Relaxed surfaces of WCrCo2B2 (Pmn21)

Miller indices refer to the conventional cell with roughly a = 3.2 Å, b = 5.6 Å, c = 6.4 Å. A slab's termination, or an adsorbate's site, needn't be the most stable one. Unless it was free, the lattice is the bulk crystal's, which may come from another functional.

A (120) slab (20 B, 20 Co, 10 Cr and 10 W atoms), relaxed in r2SCAN:
60
Lattice="6.4262 0 0 0 8.5454 0 0 0 24.4508" pbc="T T F"
B 2.372 3.787 7.529
B 0.77 8.003 7.504
Cr 2.054 1.531 7.607
W 1.176 5.778 7.77
Co 0.421 3.373 7.906
Co 6.063 1.046 8.044
Co 2.826 7.694 7.961
Co 3.58 5.382 8.064
B 4.128 0.655 8.508
W 4.325 2.983 8.457
Cr 5.33 7.248 8.458
B 5.588 4.924 8.564
B 0.75 1.999 9.448
B 2.399 6.24 9.601
Cr 2.082 3.947 9.76
W 1.118 8.248 9.751
Co 2.846 1.501 9.941
Co 0.377 5.815 10.06
Co 6.06 3.513 10.184
Co 3.615 7.8 10.204
Cr 5.289 1.082 10.477
W 4.337 5.382 10.543
B 4.017 3.05 10.714
B 5.62 7.366 10.757
B 0.787 4.469 11.599
B 2.408 0.149 11.657
W 1.12 2.15 11.76
Cr 2.075 6.426 11.853
Co 2.841 4.016 12.11
Co 3.594 1.717 12.25
Co 0.381 8.28 12.201
Co 6.054 5.981 12.341
Cr 5.288 3.571 12.598
W 4.333 7.847 12.691
B 5.621 1.303 12.793
B 4 5.528 12.851
B 2.407 2.632 13.694
B 0.803 6.947 13.737
W 1.124 4.615 13.908
Cr 2.076 0.369 13.973
Co 0.402 2.198 14.247
Co 2.847 6.484 14.266
Co 3.59 4.183 14.391
Co 6.06 8.496 14.51
W 4.331 1.75 14.7
Cr 5.295 6.05 14.691
B 5.612 3.758 14.85
B 3.963 7.998 15.003
B 0.915 0.797 15.943
B 2.375 5.073 15.887
Cr 2.116 2.749 15.992
W 1.112 7.014 15.994
Co 2.85 0.406 16.407
Co 0.367 4.615 16.386
Co 6.039 2.304 16.49
Co 3.634 6.624 16.544
W 4.389 4.219 16.681
Cr 5.266 8.466 16.844
B 3.983 1.994 16.947
B 5.585 6.21 16.921

A (112) slab (20 B, 20 Co, 10 Cr and 10 W atoms, net moment 0.4 μB), relaxed in r2SCAN with the first 19 atoms held:
60
Lattice="6.429 0 0 3.2862 8.5294 0 0 0 24.3662" pbc="T T F"
B 3.092 5.499 10.54
B 7.173 7.605 10.553
Co 1.904 3.827 10.658
Co 6.114 4.014 11.596
B 0.873 0.217 11.705
B 4.864 2.358 11.678
Cr 2.629 1.735 11.896
Cr 7.765 5.893 12.019
Co 3.703 6.793 12.146
Co 5.922 7.747 12.205
W 5.044 0.084 12.333
W 3.706 4.259 12.436
B 1.448 3.655 12.653
B 5.53 5.761 12.665
Co 6.69 1.983 12.771
Co 4.471 2.17 13.708
B 3.221 0.514 13.79
B 8.945 6.903 13.818
Cr 4.272 8.421 14.009
Co 9.332 7.663 7.337
B 4.146 3.912 7.634
B 8.083 6.005 7.587
Cr 5.944 5.355 7.787
Cr 1.302 0.985 7.898
Co 3.689 1.985 7.922
Co 5.915 2.898 7.959
W 1.863 3.774 8.158
B 5.448 0.924 8.334
W 6.977 7.914 8.293
Co 3.508 5.644 8.433
B 4.763 7.311 8.351
B 2.537 2.062 9.599
B 6.503 4.197 9.612
Co 7.754 5.844 9.554
Cr 4.278 3.585 9.83
Cr 3.004 7.765 9.854
Co 2.055 0.106 10.044
Co 4.284 1.061 10.083
W 6.663 1.914 10.195
W 5.321 6.107 10.315
Cr 6.127 4.06 14.167
Co 2.055 4.944 14.296
Co 4.284 5.92 14.317
W 2.07 2.409 14.497
W 6.677 6.769 14.473
B 6.241 1.797 14.724
Co 5.034 0.135 14.836
B 3.89 3.919 14.753
Co 2.856 0.308 15.932
B 7.36 5.052 16.008
B 4.831 7.213 15.975
Cr 2.663 6.602 16.091
Cr 4.459 2.165 16.213
Co 6.851 3.091 16.422
Co 2.711 3.973 16.424
W 5.104 4.915 16.394
W 0.409 0.654 16.517
B 2.219 2.058 16.76
B 7.976 8.43 16.775
Co 6.674 6.78 16.994

A (001) slab (8 B, 8 Co, 4 Cr and 4 W atoms, net moment 2.9 μB), relaxed in r2SCAN with the first 9 atoms held:
24
Lattice="3.2502 0 0 0 5.547 0 0 0 27.1564" pbc="T T F"
Co 1.625 0.587 11.341
B 1.625 2.631 11.766
W 0 4.296 12.078
Cr 0 1.548 13.035
B 1.625 5.457 13.36
Co 1.625 3.34 13.796
Co 0 4.96 14.554
B 0 2.916 14.979
W 1.625 1.251 15.291
Co 1.625 3.264 7.424
Co 0 4.995 8.202
B 0 2.909 8.606
W 1.625 1.201 8.882
Cr 1.625 4.004 9.836
B 0 0.084 10.188
Co 0 2.203 10.58
Cr 1.625 4.018 16.273
B 0 0.06 16.621
Co 0 2.221 17.018
Co 1.625 0.624 17.714
B 1.625 2.668 18.131
W 0 4.305 18.596
Cr 0 1.432 19.403
B 1.625 5.461 19.559

A (010) slab (8 B, 8 Co, 4 Cr and 4 W atoms, net moment 1.4 μB), relaxed in r2SCAN with the first 10 atoms held:
24
Lattice="3.2502 0 0 0 6.4262 0 0 0 25.1748" pbc="T T F"
B 1.625 4.022 10.62
B 0 0.809 10.8
Co 1.625 6.041 11.297
W 1.625 2.091 11.961
Cr 0 4.348 12.258
Co 0 0.373 12.917
B 1.625 5.617 13.341
B 0 2.404 13.626
Co 1.625 3.586 14.05
Cr 1.625 1.134 14.709
Co 0 0.412 7.428
B 1.625 5.76 7.964
B 0 2.255 8.23
Co 1.625 3.594 8.325
Cr 1.625 1.141 9.178
W 0 5.298 9.451
Co 0 2.864 10.106
W 0 5.322 15.039
Co 0 2.811 15.665
B 1.625 3.965 16.154
B 0 0.825 16.325
Co 1.625 6.052 16.865
W 1.625 1.992 17.385
Cr 0 4.23 17.772

A (110) slab (16 B, 16 Co, 8 Cr and 8 W atoms), relaxed in r2SCAN:
48
Lattice="6.4262 0 0 0 6.429 0 0 0 25.7941" pbc="T T F"
Cr 2.101 5.145 7.475
Co 5.989 4.416 7.762
B 2.369 0.849 8.035
B 4.054 4.051 8.169
Co 0.403 0.297 8.278
W 4.315 6.225 8.701
W 1.165 2.638 8.805
Co 3.615 2.211 8.897
B 0.774 4.939 9.311
B 5.622 1.56 9.408
Co 2.819 4.346 9.68
Cr 5.275 3.789 10.04
Cr 2.094 0.296 10.224
Co 6.07 6.161 10.496
B 2.425 2.534 10.739
B 4.01 5.564 10.864
Co 0.392 1.96 11.084
W 4.34 1.394 11.398
W 1.119 4.37 11.568
Co 3.602 3.789 11.885
B 0.801 0.179 12.138
B 5.63 3.207 12.251
Co 2.845 6.017 12.497
Cr 5.285 5.441 12.806
Cr 2.072 1.953 12.988
Co 6.058 1.378 13.297
B 2.417 4.187 13.542
B 4.014 0.786 13.656
Co 0.389 3.605 13.909
W 4.332 3.024 14.226
W 1.126 6 14.396
Co 3.605 5.434 14.71
B 0.797 1.83 14.93
B 5.638 4.86 15.055
Co 2.857 1.233 15.298
Cr 5.307 0.669 15.57
Cr 2.062 3.605 15.754
Co 6.032 3.048 16.114
B 2.409 5.835 16.385
B 3.987 2.456 16.483
Co 0.402 5.183 16.897
W 4.378 4.756 16.989
W 1.102 1.169 17.093
Co 3.616 0.668 17.516
B 0.841 3.343 17.626
B 5.582 0.116 17.759
Co 2.776 2.978 18.032
Cr 5.314 2.249 18.319

A (111) slab (20 B, 20 Co, 10 Cr and 10 W atoms, net moment 3.1 μB), relaxed in r2SCAN with the first 22 atoms held:
60
Lattice="6.429 0 0 1.6431 7.0114 0 0 0 27.4589" pbc="T T F"
B 3.221 2.887 11.839
B 3.887 6.429 11.755
W 2.063 4.928 11.99
Cr 0.986 2.359 12.235
B 6.234 4.417 12.378
B 5.659 0.854 12.51
Co 5.047 2.859 12.994
W 3.401 0.916 13.149
Co 0.993 0.052 13.288
Co 6.846 6.135 13.519
Cr 4.478 5.239 13.669
Co 2.828 3.32 13.832
B 2.243 5.308 14.325
B 1.577 1.765 14.409
W 6.849 3.807 14.56
Cr 5.772 1.237 14.805
B 4.591 3.296 14.948
B 5.659 6.744 15.081
Co 3.404 1.737 15.564
W 3.401 6.806 15.719
Co 7.422 5.941 15.858
Co 5.203 5.014 16.089
B 2.351 3.063 7.558
Co 2.055 5.027 7.856
Co 4.239 2.422 8.094
W 6.648 3.087 8.163
Co 2.078 1.325 8.372
Cr 6.081 0.486 8.624
Co 6.127 5.564 8.649
B 3.851 0.528 9.075
B 4.863 4.033 9.276
W 3.734 6.059 9.468
Cr 2.639 3.473 9.704
B 1.472 5.531 9.76
B 0.901 1.944 9.951
Co 6.7 3.986 10.412
W 5.021 2.033 10.551
Co 2.664 1.172 10.713
Co 0.414 0.239 10.944
Cr 6.143 6.361 11.066
Co 4.48 4.436 11.269
Cr 2.828 4.119 16.267
Co 1.175 2.198 16.413
B 7.019 4.2 16.882
B 6.348 0.658 17.005
W 5.213 2.683 17.104
Cr 4.138 0.164 17.336
B 2.95 2.159 17.485
B 4.008 5.599 17.639
Co 1.744 0.59 18.087
W 1.725 5.71 18.278
Co 5.836 4.807 18.495
Co 3.536 3.886 18.726
Cr 1.178 2.975 18.758
Co 6.028 1.066 19.126
B 5.345 3.052 19.36
B 6.325 6.591 19.425
W 3.582 1.579 19.53
B 1.423 1.111 19.936
Cr 4.171 6.073 19.871

A (012) slab (16 B, 16 Co, 8 Cr and 8 W atoms, net moment 0.2 μB), relaxed in r2SCAN with the first 18 atoms held:
48
Lattice="3.2502 0 0 0 12.8207 0 0 0 25.7051" pbc="T T F"
W 1.625 8.51 10.965
B 1.625 0.296 11.402
B 1.625 3.45 11.386
B 0 6.862 11.492
B 0 10.107 11.529
Cr 0 1.876 11.941
Co 0 12.088 12.186
W 0 4.733 12.491
Co 1.625 6.694 12.774
Co 0 8.475 12.931
Cr 1.625 10.408 13.17
Co 1.625 3.045 13.499
W 1.625 0.489 13.745
B 1.625 5.096 14.182
B 1.625 8.25 14.166
B 0 2.086 14.309
B 0 11.662 14.273
Cr 0 6.676 14.722
Co 0 11.623 7.427
Cr 1.625 0.874 7.621
Co 1.625 6.217 7.894
W 1.625 3.709 8.264
B 1.625 11.425 8.607
B 0 2.097 8.714
B 0 5.274 8.716
B 1.625 8.104 8.756
Cr 0 9.861 9.137
Co 0 7.267 9.332
W 0 12.768 9.688
Co 1.625 1.911 9.994
Co 0 3.678 10.162
Cr 1.625 5.581 10.385
Co 1.625 11.048 10.686
Co 0 4.08 14.981
W 0 9.53 15.267
Co 1.625 11.51 15.586
Co 0 0.475 15.708
Cr 1.625 2.397 15.925
Co 1.625 7.799 16.338
W 1.625 5.265 16.579
B 1.625 0.32 16.936
B 0 6.875 16.896
B 0 3.553 17.016
B 1.625 9.872 16.972
Cr 0 11.496 17.452
Co 0 8.912 17.727
W 0 1.553 17.98
Co 1.625 3.433 18.33
